Relaxed point defects in PtZn2O4 (P21/m)

Each is one defect in a periodic cell, named by the atoms that it adds and removes. Nearby atoms may have rearranged, and its site needn't be the most stable one. Unless it was free, the lattice is the bulk crystal's, which may come from another functional.

O in place of one Zn atom (O65Pt16Zn31, charge -1, atomic moments summing to 0.9 μB), loosely relaxed in r2SCAN:
112
Lattice="6.0484 0 8.5304 6.0823 0 -8.512 0 12.1043 0" pbc="T T T"
O 6.182 0.029 -6.498
O 6.167 6.056 -6.506
Pt 7.549 1.488 -6.291
Pt 7.532 4.578 -6.291
O 6.245 9.08 -6.303
O 6.15 3.056 -6.235
Zn 4.549 0.064 -5.311
Zn 4.537 5.95 -5.32
O 7.535 7.687 -4.356
O 7.524 10.393 -4.371
O 7.478 1.605 -4.263
O 7.475 4.472 -4.269
Pt 6.075 9.051 -4.327
O 4.57 1.652 -4.186
Pt 6.01 3.026 -4.169
O 4.577 7.62 -4.188
O 4.583 10.471 -4.219
Zn 3.02 3.027 -4.103
O 4.561 4.403 -4.143
Zn 9.074 3.002 -4.03
Zn 7.61 11.969 -3.269
Zn 7.546 6.156 -3.171
O 5.936 9.02 -2.257
O 9.272 9.066 -2.267
O 3.174 12 -2.254
O 5.846 2.975 -2.189
Pt 4.523 7.523 -2.166
O 3.183 9.049 -2.239
Pt 4.536 10.574 -2.181
Zn 4.252 1.497 -2.139
Zn 10.479 1.567 -2.053
O 2.967 3.008 -2.089
O 9.071 3.018 -2.066
O 3.129 6.086 -2.092
O 9.211 6.099 -2.109
O 5.97 12.001 -2.073
O 9.23 12.031 -2.126
Zn 4.366 4.423 -2.028
Zn 10.47 4.452 -2.05
O 5.905 6.05 -2.006
Zn 7.445 2.99 -1.086
Zn 7.619 9.023 -1.081
Zn 1.39 2.964 -1.026
Zn 1.532 9.086 -1.047
O 4.888 1.363 -0.195
O 10.667 7.457 -0.153
O 4.717 10.635 -0.18
O 10.683 10.679 -0.164
O 4.601 7.443 -0.136
Pt 6.161 12.002 -0.066
O 10.664 1.39 -0.013
O 4.542 4.698 0.018
O 10.633 4.668 -0.004
Pt 6.05 6.042 0.008
Zn 9.091 6.028 -0.007
Pt 12.113 6.049 0.007
Zn 2.988 6.081 0.005
O 1.462 7.428 -0.001
O 7.549 7.396 -0.006
O 1.374 10.64 0.016
O 7.622 10.634 -0.002
Pt 0.025 12.093 -0.011
Zn 9.15 12.08 -0.01
O 7.592 1.364 0.119
O 7.496 4.621 0.143
O 1.391 1.427 0.216
O 1.428 4.635 0.18
O 4.091 1.474 0.928
Zn 10.59 3.016 1.028
Zn 4.661 9.108 1.051
Zn 10.741 9.09 1.074
Zn 4.396 3.356 1.343
Zn 1.739 10.523 1.938
O 6.177 5.999 2.031
Zn 7.732 7.623 2.045
O 6.258 12.071 1.977
O 8.975 0.048 2.092
Pt 7.595 1.479 2.149
O 2.881 5.976 2.125
O 8.966 5.978 2.092
Zn 1.648 7.648 2.053
O 3.075 9.04 2.08
O 9.143 9.039 2.099
Zn 7.756 10.474 2.051
O 8.923 3.02 2.23
Pt 7.583 4.544 2.172
O 6.229 9.045 2.195
O 6.191 3.033 2.266
O 2.756 0.031 2.439
O 2.754 3.079 2.415
Zn 4.574 0.154 3.079
Zn 4.525 5.975 3.218
O 7.515 7.679 4.146
Zn 9.082 9.05 4.102
Zn 3.014 9.102 4.068
O 7.521 10.414 4.138
O 7.519 1.587 4.179
O 7.533 4.452 4.196
Pt 6.064 9.059 4.174
O 4.604 1.653 4.347
Pt 6.047 3.02 4.328
O 4.584 4.387 4.349
O 4.567 7.647 4.313
O 4.606 10.507 4.29
Zn 7.556 6.143 5.323
Zn 7.559 11.967 5.31
O 5.917 9.056 6.232
O 5.892 3.018 6.309
Pt 4.52 7.539 6.332
Pt 4.538 10.597 6.32
O 5.908 6.066 6.492
O 5.93 12.056 6.488

O in place of one Zn atom (O65Pt16Zn31, charge -3, atomic moments summing to 0.9 μB), loosely relaxed in r2SCAN:
112
Lattice="6.0484 0 8.5304 6.0823 0 -8.512 0 12.1043 0" pbc="T T T"
O 6.234 0.025 -6.508
O 6.243 6.026 -6.494
O 6.22 3.039 -6.322
O 6.295 9.055 -6.275
Zn 4.579 0.104 -5.372
Zn 4.601 5.957 -5.335
O 7.49 1.614 -4.453
O 7.508 4.415 -4.434
Pt 6.025 3.029 -4.257
O 7.591 7.639 -4.279
Pt 6.155 9.053 -4.295
O 7.57 10.463 -4.323
O 4.585 1.638 -4.185
O 4.576 4.405 -4.186
O 4.656 7.629 -4.181
O 4.666 10.491 -4.187
Zn 3.031 3.003 -4.082
Zn 9.066 2.79 -3.684
Zn 7.572 0.034 -3.178
Zn 7.724 5.893 -3.095
O 5.819 3.02 -2.274
O 8.572 4.049 -2.202
Pt 4.6 7.525 -2.159
O 3.245 9.04 -2.244
O 9.353 9.027 -2.208
O 5.985 9.062 -2.236
Pt 4.571 10.586 -2.159
Zn 4.396 1.566 -2.063
O 8.406 1.603 -2.123
O 3.009 3.012 -2.091
Zn 4.401 4.451 -2.058
O 3.2 6.106 -2.1
O 3.176 12.01 -2.113
Zn 10.49 4.442 -2.021
O 5.984 6.058 -1.993
O 9.349 6.261 -2.035
O 9.048 11.514 -2.043
O 5.913 12.06 -1.986
Zn 1.363 3.01 -1.146
Zn 7.413 2.991 -1.122
Zn 1.619 9.075 -1.012
Zn 7.691 9.108 -1.019
Zn 9.125 0.584 -0.529
O 4.642 7.46 -0.129
O 10.756 7.487 -0.109
O 4.601 10.672 -0.128
O 10.733 10.674 -0.132
Zn 3.037 0.005 -0.012
O 4.585 1.383 -0.003
O 4.614 4.66 0.002
O 10.675 4.693 0.026
Zn 3.072 6.036 0.009
Pt 6.091 6.04 0.029
Zn 9.116 6.033 -0.009
Pt 0.053 6.057 -0.001
O 1.544 7.431 0.035
O 7.581 7.425 0.02
O 1.51 10.71 0.015
Pt 6.055 12.08 0.044
O 1.481 1.4 0.06
O 10.708 1.393 0.111
O 1.498 4.648 0.075
O 7.479 10.677 0.058
O 7.51 4.617 0.212
O 7.459 1.418 0.255
Zn 10.592 3.038 1.04
Zn 4.534 3.011 1.054
Zn 4.678 9.074 1.122
Zn 10.786 9.119 1.091
Zn 7.852 10.53 1.991
O 6.187 0.01 2.07
O 2.922 0.062 2.09
Pt 1.535 1.51 2.092
O 2.868 3.023 2.141
Pt 1.551 4.539 2.118
O 2.952 5.974 2.105
O 6.205 6.015 2.061
O 8.992 5.971 2.114
Zn 1.704 7.608 2.122
Zn 7.772 7.634 2.052
O 9.19 9.043 2.109
O 3.081 9.07 2.144
Zn 1.684 10.525 2.082
O 8.963 0.062 2.188
Pt 7.576 1.475 2.24
Pt 7.586 4.539 2.216
O 6.272 9.059 2.201
O 6.181 3.022 2.291
O 8.927 3.012 2.264
Zn 4.548 0.106 3.243
Zn 4.562 5.916 3.251
Zn 9.151 9.078 4.097
O 7.603 10.44 4.129
O 7.602 7.69 4.151
Zn 3.042 9.058 4.16
Pt 6.155 9.074 4.18
O 7.51 1.591 4.267
O 4.523 1.694 4.282
O 7.526 4.431 4.251
O 4.672 7.648 4.344
O 4.651 10.474 4.325
Pt 5.989 3.01 4.37
O 4.548 4.37 4.386
Zn 7.612 6.131 5.318
Zn 7.566 11.98 5.322
O 6.107 9.105 6.24
O 5.84 3.1 6.329
Pt 4.658 7.587 6.374
Pt 4.614 10.561 6.365
O 6.015 6.097 6.512
O 5.98 12.009 6.497
Pt 6.063 12.102 8.503

O in place of one Pt atom (O65Pt15Zn32, charge -2, atomic moments summing to 1.8 μB), loosely relaxed in r2SCAN:
112
Lattice="6.0484 0 8.5304 6.0823 0 -8.512 0 12.1043 0" pbc="T T T"
Pt 6.067 0.029 -8.491
O 6.011 11.901 -6.563
O 6.184 6.01 -6.516
Pt 7.611 4.518 -6.353
Zn 7.516 10.539 -6.424
O 6.17 8.972 -6.271
O 6.181 3.111 -6.214
Zn 4.574 0.121 -5.356
Zn 4.567 5.947 -5.359
Zn 9.084 2.853 -4.268
O 7.548 4.433 -4.33
O 7.497 7.691 -4.33
Pt 6.023 9.041 -4.288
O 7.468 10.394 -4.261
O 4.597 1.65 -4.173
Pt 6.07 3.01 -4.225
O 4.607 4.42 -4.187
O 4.527 7.635 -4.185
O 4.553 10.49 -4.172
O 7.473 1.666 -4.083
Zn 3.076 3.056 -4.129
Zn 7.565 6.099 -3.227
Zn 7.563 12.048 -3.235
O 9.097 3.04 -2.161
O 5.907 3.055 -2.226
Pt 4.497 7.557 -2.16
O 3.154 9.085 -2.216
O 5.893 9.077 -2.232
O 9.248 9.093 -2.217
Pt 4.507 10.612 -2.152
Zn 4.417 1.617 -2.077
O 3.009 3.046 -2.131
Zn 4.403 4.473 -2.088
Zn 10.443 4.475 -2.088
O 3.12 6.115 -2.102
O 9.197 6.134 -2.104
O 9.22 12.05 -2.102
O 3.153 12.066 -2.102
Zn 10.477 1.628 -2.024
O 5.908 6.108 -2.031
O 5.891 12.07 -2.012
Zn 7.506 3.023 -1.154
Zn 1.422 2.971 -1.069
Zn 1.536 9.11 -0.981
Zn 7.575 9.09 -1.038
O 4.59 7.486 -0.129
O 10.668 7.475 -0.134
O 4.579 10.744 -0.132
O 10.639 10.695 -0.13
Pt 6.059 0.024 -0.008
Zn 9.098 0.02 -0.001
Zn 2.956 0.169 -0.008
O 1.398 1.377 0.029
O 4.615 1.44 -0.044
O 10.637 1.412 0.008
O 4.584 4.694 -0.043
O 10.638 4.677 -0.027
Zn 3.018 6.023 0.01
Pt 6.052 6.073 -0.01
Zn 9.092 6.052 -0.007
O 1.482 7.439 0.011
O 7.542 7.453 0.006
O 7.529 10.73 -0.004
O 1.486 10.761 0.042
O 7.53 1.425 0.116
O 1.435 4.636 0.125
O 7.501 4.658 0.114
Zn 10.714 3.046 1.079
Zn 4.451 3.057 1.057
Zn 4.552 9.14 1.105
Zn 10.678 9.113 1.098
O 6.301 0.038 2.012
O 3.533 0.168 2
O 6.182 6.035 2.013
Zn 7.69 7.654 2.047
O 8.97 0.078 2.091
Pt 7.623 1.535 2.148
Pt 7.59 4.579 2.148
O 2.908 6.012 2.093
O 8.966 6.026 2.083
Zn 1.644 7.614 2.073
O 9.075 9.096 2.114
O 2.947 9.164 2.114
Zn 7.717 10.535 2.051
O 6.213 3.05 2.249
O 8.948 3.071 2.218
O 6.158 9.1 2.22
O 2.974 3.17 2.266
O 2.454 0.082 2.815
Zn 4.516 5.92 3.19
Zn 4.925 0.078 3.409
O 7.499 7.716 4.148
Zn 2.96 9.099 4.107
Zn 9.045 9.099 4.115
O 7.557 1.615 4.176
O 7.55 4.49 4.17
Pt 6.044 9.08 4.209
O 7.481 10.476 4.173
Pt 6.077 3.063 4.326
O 4.549 7.668 4.321
O 4.576 10.497 4.349
O 4.667 1.669 4.409
O 4.625 4.418 4.385
Zn 7.543 6.159 5.315
Zn 7.573 12.04 5.352
O 5.916 3.075 6.298
O 5.923 9.08 6.28
Pt 4.51 7.565 6.351
Pt 4.524 10.616 6.373
O 5.905 6.108 6.484
O 5.914 12.093 6.486
Pt 6.04 6.055 8.514

O in place of one Pt atom (O65Pt15Zn32, charge -4), loosely relaxed in r2SCAN:
112
Lattice="6.0484 0 8.5304 6.0823 0 -8.512 0 12.1043 0" pbc="T T T"
Pt 6.072 0.015 -8.496
O 6.135 6.023 -6.517
O 6.122 11.947 -6.536
Pt 7.589 4.547 -6.333
O 6.191 9.014 -6.274
O 6.167 3.13 -6.22
Zn 4.664 0.143 -5.384
Zn 4.537 5.945 -5.349
Zn 9.054 2.736 -4.296
O 7.529 4.451 -4.313
O 7.508 7.7 -4.314
Pt 6.051 9.067 -4.297
O 7.508 10.431 -4.296
O 4.582 1.655 -4.173
Pt 6.054 3.019 -4.211
O 4.578 4.443 -4.169
O 4.552 7.653 -4.186
O 4.566 10.496 -4.194
O 7.459 1.624 -4.121
Zn 3.071 3.057 -4.13
Zn 7.554 6.101 -3.224
Zn 7.546 12.082 -3.223
O 5.884 3.033 -2.203
O 9.081 3.028 -2.155
Pt 4.504 7.558 -2.156
Pt 10.581 7.557 -2.16
O 3.153 9.076 -2.221
O 5.911 9.076 -2.233
O 9.232 9.077 -2.219
Pt 4.504 10.613 -2.164
Zn 4.376 1.596 -2.089
O 2.998 3.064 -2.134
Zn 4.404 4.465 -2.07
Zn 10.411 4.463 -2.095
O 3.12 6.122 -2.094
O 9.182 6.132 -2.099
Pt 10.585 10.607 -2.13
O 9.205 12.04 -2.084
O 3.145 12.055 -2.096
Zn 10.478 1.627 -2.006
O 5.907 6.1 -2.026
O 5.902 12.053 -2.014
Zn 7.487 2.997 -1.162
Zn 1.42 2.963 -1.055
Zn 1.524 9.097 -0.973
Zn 7.586 9.09 -1.027
O 4.593 10.734 -0.163
O 1.425 1.349 -0.06
O 4.631 1.423 -0.08
O 4.588 7.485 -0.13
O 10.647 7.474 -0.13
O 10.614 10.686 -0.104
Pt 6.063 0.013 -0.005
Zn 9.107 0.019 0.022
O 10.633 1.414 0.016
O 4.57 4.676 -0.022
O 10.609 4.674 -0.032
Zn 3.016 6.029 0.029
Zn 9.076 6.045 -0.008
Pt 12.097 6.046 -0.001
Pt 6.036 6.062 -0.007
O 1.458 7.419 -0.007
O 7.531 7.446 0.009
O 1.454 10.729 0.008
O 7.536 10.715 0.023
O 7.533 1.416 0.133
O 1.424 4.649 0.135
O 7.488 4.644 0.117
Zn 2.979 0.195 0.159
Zn 4.4 2.977 1.076
Zn 10.722 3.045 1.09
Zn 10.69 9.12 1.118
Zn 4.542 9.195 1.128
O 6.266 0.039 2.022
O 6.168 6.032 2.016
O 3.32 11.477 2.043
O 8.986 0.078 2.117
O 2.887 6.039 2.098
O 8.946 6.031 2.081
Zn 1.583 7.602 2.068
Zn 7.671 7.658 2.052
O 2.955 8.991 2.101
O 9.072 9.08 2.117
Zn 7.722 10.546 2.077
Zn 1.524 10.639 2.117
Pt 7.611 1.521 2.165
O 8.935 3.066 2.229
Pt 7.576 4.573 2.151
O 6.167 9.11 2.221
O 3.2 0.924 2.25
O 6.203 3.039 2.265
O 3.03 3.332 2.329
Zn 4.488 5.89 3.172
Zn 4.722 0.123 3.291
Zn 2.987 9.105 4.064
Zn 9.056 9.104 4.115
O 7.551 1.616 4.197
O 7.549 4.503 4.172
O 7.506 7.712 4.154
Pt 6.049 9.085 4.21
O 7.493 10.474 4.189
O 4.56 7.661 4.327
Pt 6.072 3.071 4.353
O 4.647 4.445 4.414
O 4.584 10.5 4.37
O 4.692 1.668 4.468
Zn 7.541 6.158 5.326
Zn 7.549 12.04 5.387
O 5.915 3.1 6.322
O 5.911 9.068 6.278
O 5.902 6.107 6.485
O 5.884 12.08 6.484

O in place of one Pt atom (O65Pt15Zn32, charge -6), loosely relaxed in r2SCAN:
112
Lattice="6.0484 0 8.5304 6.0823 0 -8.512 0 12.1043 0" pbc="T T T"
O 6.174 6.003 -6.497
O 6.168 11.959 -6.502
Pt 7.584 4.501 -6.332
O 6.189 8.963 -6.327
O 6.141 3.095 -6.161
Zn 4.664 0.175 -5.398
Zn 4.513 5.978 -5.41
Pt 6.031 9.03 -4.37
O 4.458 4.464 -4.263
O 7.483 4.5 -4.303
O 4.492 7.638 -4.251
O 7.479 7.668 -4.3
O 7.471 10.335 -4.276
O 4.557 10.495 -4.337
Zn 3.02 3.047 -4.156
O 4.571 1.68 -4.144
Pt 5.994 3.118 -4.129
O 7.466 1.985 -3.437
Zn 7.674 0.004 -3.296
Zn 7.538 6.11 -3.199
O 3.154 9.109 -2.292
O 5.911 9.069 -2.305
Pt 4.549 10.629 -2.29
O 2.938 3.06 -2.15
Pt 4.483 7.58 -2.201
O 9.267 9.077 -2.192
O 3.165 12.06 -2.161
Zn 4.351 1.623 -2.075
O 5.734 3.203 -2.134
Zn 4.256 4.539 -2.098
Zn 10.417 4.453 -2.144
O 5.872 6.118 -2.054
O 9.193 6.123 -2.108
O 3.074 6.168 -2.108
Pt 10.603 7.543 -2.132
O 5.953 12.068 -2.101
Zn 10.498 1.613 -2.045
O 9.27 12.042 -2.006
O 9.281 3.041 -1.569
Zn 7.467 2.881 -1.421
Zn 7.561 9.116 -1.064
Zn 1.394 2.916 -1.021
Zn 1.567 9.119 -0.974
O 4.71 10.675 -0.353
O 4.577 7.536 -0.191
Pt 6.084 0.018 -0.07
O 4.616 1.426 -0.063
O 7.527 7.461 -0.051
O 10.653 7.454 -0.104
O 10.663 10.697 -0.079
Zn 9.148 0.078 0.032
O 1.519 1.316 0.012
O 10.665 4.709 0.009
O 4.523 4.751 -0.041
Zn 9.063 5.981 -0.045
Pt 6.014 6.103 -0.042
Pt 12.128 6.05 0.018
O 1.483 7.444 -0.019
O 1.513 10.706 0.043
O 7.56 10.741 -0.02
Pt 0.057 12.095 0.048
Zn 3.039 0.053 0.067
O 7.517 1.43 0.105
O 10.733 1.38 0.062
O 1.437 4.627 0.137
O 7.445 4.679 0.096
Zn 3.024 6.133 0.066
Zn 4.472 3.082 0.978
Zn 10.702 3.046 1.06
Zn 10.696 9.118 1.112
Zn 4.472 9.5 1.248
O 3.676 11.269 1.696
O 6.239 0.081 1.974
O 6.152 6.07 1.984
O 8.918 6.064 2.032
Zn 7.648 7.693 1.988
O 9.042 9.114 2.048
Zn 7.685 10.584 2.049
O 8.974 0.109 2.108
Pt 7.589 1.547 2.124
Pt 7.558 4.604 2.114
O 2.872 5.967 2.097
Zn 1.584 7.627 2.056
O 6.181 3.071 2.223
O 8.918 3.095 2.197
O 2.971 3.164 2.168
O 6.18 9.138 2.227
O 3.136 8.691 2.252
Zn 1.814 11.083 2.356
Zn 4.495 0.026 3.21
Zn 4.479 5.955 3.17
O 2.609 0.345 3.604
Zn 2.844 2.262 3.831
Zn 9.051 9.108 4.046
O 7.531 4.529 4.147
O 7.527 7.703 4.115
Zn 2.974 9.067 4.12
O 7.535 1.628 4.159
Pt 6.068 9.073 4.216
O 7.495 10.481 4.168
Pt 6.058 3.085 4.314
O 4.711 1.664 4.38
O 4.646 4.47 4.384
O 4.61 7.63 4.372
O 4.602 10.45 4.403
Zn 7.518 6.163 5.29
Zn 7.547 12.059 5.331
O 5.931 3.07 6.285
O 5.94 9.044 6.293
Pt 4.547 10.605 6.411
O 5.912 6.087 6.502
O 5.936 12.072 6.507

O in place of one Pt atom (O65Pt15Zn32, charge -1, atomic moments summing to 0.9 μB), loosely relaxed in r2SCAN:
112
Lattice="6.0484 0 8.5304 6.0823 0 -8.512 0 12.1043 0" pbc="T T T"
Pt 6.071 0.037 -8.487
O 6.002 11.912 -6.562
O 6.201 5.988 -6.512
Zn 7.501 10.525 -6.433
O 6.163 8.967 -6.279
O 6.169 3.124 -6.223
Zn 4.57 5.947 -5.357
Zn 4.559 0.108 -5.344
O 7.555 4.428 -4.335
O 7.505 7.692 -4.341
Pt 6.034 9.046 -4.297
O 7.478 10.416 -4.286
O 4.604 1.649 -4.174
Zn 9.105 2.882 -4.24
Pt 6.077 3.001 -4.225
O 4.629 4.401 -4.192
O 4.546 7.634 -4.185
O 4.558 10.486 -4.172
Zn 3.07 3.051 -4.124
O 7.495 1.683 -4.041
Zn 7.566 6.107 -3.226
Zn 7.56 12.036 -3.208
O 5.913 3.049 -2.23
O 9.093 3.037 -2.156
Pt 4.503 7.553 -2.158
O 3.158 9.085 -2.218
O 5.899 9.082 -2.236
O 9.251 9.095 -2.219
Pt 4.508 10.615 -2.151
Zn 4.422 1.613 -2.078
O 3.016 3.043 -2.126
Zn 4.409 4.473 -2.082
Zn 10.446 4.478 -2.087
O 3.129 6.109 -2.109
O 9.2 6.128 -2.109
O 3.149 12.067 -2.112
O 9.222 12.054 -2.1
Zn 10.481 1.625 -2.018
O 5.911 6.102 -2.032
O 5.892 12.075 -2.011
Zn 1.424 2.98 -1.075
Zn 7.506 3.032 -1.132
Zn 1.534 9.112 -0.985
Zn 7.582 9.087 -1.031
O 4.591 7.485 -0.128
O 10.672 7.469 -0.137
O 4.575 10.744 -0.13
O 10.653 10.704 -0.124
Pt 6.055 0.021 -0.004
Zn 9.097 0.017 0.003
Zn 2.963 0.159 -0.045
O 1.4 1.383 0.033
O 4.601 1.431 -0.034
O 10.638 1.414 0.016
O 4.581 4.692 -0.037
O 10.637 4.68 -0.03
Zn 3.019 6.033 -0.003
Pt 6.051 6.073 -0.009
Zn 9.092 6.057 -0.007
O 1.482 7.439 0.009
O 7.542 7.449 0.01
O 7.529 10.734 -0.004
O 1.493 10.773 0.045
O 7.527 1.424 0.121
O 1.441 4.634 0.124
O 7.504 4.659 0.12
Zn 4.474 3.059 1.053
Zn 10.676 3.055 1.072
Zn 4.556 9.131 1.107
Zn 10.668 9.104 1.089
O 6.29 0.033 2.015
O 3.511 0.182 2.014
O 6.182 6.034 2.014
O 8.967 0.074 2.094
O 2.897 5.998 2.093
O 8.971 6.019 2.088
Zn 1.65 7.622 2.063
Zn 7.694 7.648 2.054
O 9.077 9.09 2.115
O 2.945 9.174 2.112
Zn 7.718 10.526 2.051
Pt 7.619 1.528 2.15
O 8.941 3.067 2.229
Pt 1.532 4.505 2.153
Pt 7.589 4.579 2.153
O 6.161 9.096 2.22
O 6.207 3.048 2.253
O 2.957 3.163 2.255
O 2.39 0.171 2.727
Zn 4.52 5.937 3.189
Zn 4.94 0.072 3.422
Zn 2.965 9.094 4.107
Zn 9.047 9.093 4.116
O 7.549 1.616 4.181
O 7.547 4.483 4.176
O 7.499 7.714 4.152
Pt 6.045 9.078 4.206
O 7.48 10.473 4.17
Pt 6.071 3.061 4.329
O 4.55 7.666 4.321
O 4.658 1.666 4.407
O 4.611 4.41 4.368
O 4.573 10.498 4.351
Zn 7.546 6.158 5.316
Zn 7.562 12.032 5.346
O 5.912 3.075 6.302
Pt 4.509 7.561 6.35
O 5.919 9.082 6.281
Pt 4.523 10.619 6.375
O 5.903 6.103 6.484
O 5.914 12.096 6.497
Pt 6.042 6.053 8.511

O in place of one Pt atom (O65Pt15Zn32, charge -3, atomic moments summing to 0.9 μB), loosely relaxed in r2SCAN:
112
Lattice="6.0484 0 8.5304 6.0823 0 -8.512 0 12.1043 0" pbc="T T T"
O 6 11.862 -6.563
O 6.179 6.015 -6.521
Pt 7.609 4.526 -6.353
Zn 7.503 10.587 -6.402
O 6.178 8.959 -6.262
O 6.187 3.11 -6.223
Zn 4.605 0.143 -5.358
Zn 4.57 5.942 -5.367
Zn 9.072 2.851 -4.264
O 7.544 4.441 -4.331
O 7.501 7.686 -4.324
Pt 6.023 9.033 -4.283
O 4.591 1.656 -4.165
Pt 6.062 3.021 -4.215
O 4.588 4.436 -4.184
O 4.523 7.628 -4.182
O 7.464 10.381 -4.23
O 4.555 10.482 -4.164
O 7.488 1.658 -4.104
Zn 3.081 3.059 -4.133
Zn 7.565 6.09 -3.23
Zn 7.561 12.067 -3.245
O 5.902 3.05 -2.206
O 9.104 3.045 -2.154
Pt 4.493 7.552 -2.155
O 3.15 9.08 -2.213
O 5.889 9.071 -2.227
O 9.246 9.084 -2.218
Zn 4.412 1.619 -2.075
O 3.005 3.054 -2.134
Zn 4.409 4.469 -2.093
Zn 10.446 4.472 -2.087
O 3.115 6.114 -2.097
O 9.196 6.133 -2.104
Pt 4.504 10.612 -2.145
O 9.22 12.042 -2.105
O 3.155 12.064 -2.101
Zn 10.478 1.625 -2.029
O 5.91 6.11 -2.031
O 5.887 12.066 -2.009
Zn 7.506 3.006 -1.165
Zn 1.422 2.953 -1.063
Zn 1.529 9.112 -0.974
Zn 7.577 9.093 -1.046
O 4.591 7.493 -0.124
O 10.669 7.473 -0.139
O 10.614 10.677 -0.14
O 4.571 10.75 -0.126
Pt 6.056 0.021 -0.008
Zn 9.105 0.016 0.002
Pt 12.1 0.014 0.02
Zn 2.936 0.193 0.015
O 1.402 1.375 0.015
O 4.619 1.442 -0.042
O 10.626 1.412 0.001
O 4.583 4.698 -0.043
O 10.637 4.677 -0.029
Zn 3.016 6.022 0.014
Pt 6.05 6.076 -0.013
Zn 9.094 6.05 -0.009
O 1.48 7.438 0.007
O 7.543 7.454 0
O 7.526 10.726 -0.003
O 1.477 10.752 0.039
O 7.532 1.417 0.117
O 1.437 4.638 0.122
O 7.498 4.657 0.111
Zn 10.731 3.039 1.087
Zn 4.44 3.057 1.059
Zn 10.693 9.124 1.105
Zn 4.545 9.159 1.115
O 6.306 0.035 2.013
O 3.533 0.143 1.992
O 6.184 6.038 2.011
Zn 7.693 7.658 2.039
Zn 7.722 10.538 2.05
O 8.975 0.081 2.099
Pt 7.625 1.534 2.148
Pt 7.59 4.579 2.145
O 2.916 6.032 2.089
O 8.964 6.03 2.076
Zn 1.647 7.621 2.07
O 9.078 9.094 2.111
O 2.935 9.181 2.115
O 6.214 3.052 2.244
O 8.944 3.073 2.213
O 6.16 9.099 2.216
O 2.984 3.184 2.279
O 2.5 0.056 2.898
Zn 4.514 5.917 3.181
Zn 4.912 0.081 3.401
O 7.505 7.712 4.144
Zn 2.957 9.106 4.102
Zn 9.052 9.1 4.112
O 7.557 1.617 4.174
O 7.551 4.494 4.166
Pt 6.049 9.078 4.206
O 7.487 10.473 4.171
Pt 6.078 3.067 4.323
O 4.55 7.67 4.317
O 4.584 10.491 4.339
O 4.668 1.676 4.4
O 4.636 4.431 4.388
Zn 7.546 6.156 5.313
Zn 7.576 12.042 5.357
O 5.919 3.078 6.294
Pt 4.51 7.564 6.348
O 5.924 9.074 6.272
Pt 4.521 10.611 6.364
O 5.91 6.11 6.482
O 5.903 12.095 6.451
Pt 6.041 6.051 8.515

O in place of one Pt atom (O65Pt15Zn32, charge -5, atomic moments summing to 0.9 μB), loosely relaxed in r2SCAN:
112
Lattice="6.0484 0 8.5304 6.0823 0 -8.512 0 12.1043 0" pbc="T T T"
O 6.163 5.986 -6.514
O 6.173 11.938 -6.504
Pt 7.599 4.508 -6.349
O 6.137 8.937 -6.307
O 6.165 3.099 -6.19
Zn 4.675 0.145 -5.391
Zn 4.514 5.982 -5.396
O 7.518 4.455 -4.324
O 7.465 7.649 -4.307
Pt 6.015 9.021 -4.349
O 7.461 10.333 -4.273
O 4.55 10.487 -4.281
O 4.573 1.674 -4.169
Pt 6.008 3.089 -4.175
O 4.514 4.472 -4.229
O 4.486 7.634 -4.226
Zn 3.048 3.059 -4.145
O 7.41 1.836 -3.668
Zn 7.676 12.042 -3.308
Zn 7.54 6.076 -3.214
O 3.158 9.102 -2.256
O 5.908 9.066 -2.278
O 5.809 3.148 -2.168
Pt 4.484 7.57 -2.179
O 9.258 9.074 -2.193
Pt 4.544 10.623 -2.241
Zn 4.387 1.613 -2.087
O 2.977 3.057 -2.146
Zn 4.317 4.515 -2.092
Zn 10.412 4.451 -2.148
O 3.091 6.146 -2.102
O 9.189 6.122 -2.116
Pt 10.621 10.6 -2.109
O 3.171 12.064 -2.127
O 5.952 12.061 -2.079
Zn 10.502 1.607 -2.038
O 9.167 3.013 -1.967
O 5.882 6.109 -2.046
O 9.254 12.034 -2.024
Zn 7.473 2.99 -1.235
Zn 1.413 2.934 -1.044
Zn 1.559 9.119 -0.952
Zn 7.56 9.115 -1.045
O 4.715 10.686 -0.297
O 4.587 7.508 -0.166
Pt 6.09 0.028 -0.054
O 4.633 1.443 -0.062
O 10.651 7.452 -0.129
O 10.662 10.691 -0.088
Zn 9.141 0.045 0.031
O 1.482 1.349 0.011
O 10.694 1.4 0.036
O 4.547 4.73 -0.042
O 10.635 4.674 -0.034
Zn 9.071 6.021 -0.04
Pt 12.114 6.035 -0.002
Zn 3.021 6.102 0.044
Pt 6.028 6.09 -0.032
O 1.465 7.425 -0.018
O 7.529 7.458 -0.033
O 7.558 10.741 -0.001
Pt 0.043 0.003 0.05
Zn 3.012 0.142 0.077
O 7.537 1.444 0.117
O 1.437 4.633 0.123
O 7.475 4.66 0.092
O 1.508 10.727 0.051
Zn 4.481 3.077 1.003
Zn 10.721 3.045 1.076
Zn 10.665 9.115 1.11
Zn 4.446 9.542 1.301
O 3.668 11.407 1.723
O 6.259 0.089 1.992
O 6.165 6.059 1.99
O 8.931 6.063 2.036
Zn 7.634 7.69 2.009
O 8.99 0.099 2.111
Pt 7.616 1.544 2.139
Pt 7.576 4.601 2.12
O 2.884 6.005 2.095
Zn 1.561 7.614 2.06
O 9.022 9.111 2.068
Zn 7.681 10.584 2.069
O 6.21 3.065 2.234
O 8.942 3.097 2.206
O 2.993 3.179 2.197
O 2.915 8.958 2.201
O 6.14 9.14 2.23
Zn 1.786 10.916 2.286
Zn 4.528 0.068 3.229
Zn 4.496 5.923 3.166
O 2.599 0.39 3.535
Zn 2.933 2.403 3.951
O 7.552 4.529 4.148
O 7.51 7.709 4.123
Zn 2.952 9.038 4.14
Zn 9.042 9.106 4.069
O 7.564 1.625 4.174
Pt 6.053 9.081 4.217
O 7.488 10.481 4.183
Pt 6.085 3.081 4.32
O 4.579 7.646 4.34
O 4.742 1.658 4.381
O 4.662 4.451 4.37
O 4.584 10.461 4.392
Zn 7.536 6.17 5.301
Zn 7.558 12.056 5.357
O 5.934 3.074 6.29
O 5.934 9.047 6.291
Pt 4.514 7.541 6.361
O 5.908 6.088 6.483
O 5.923 12.074 6.506
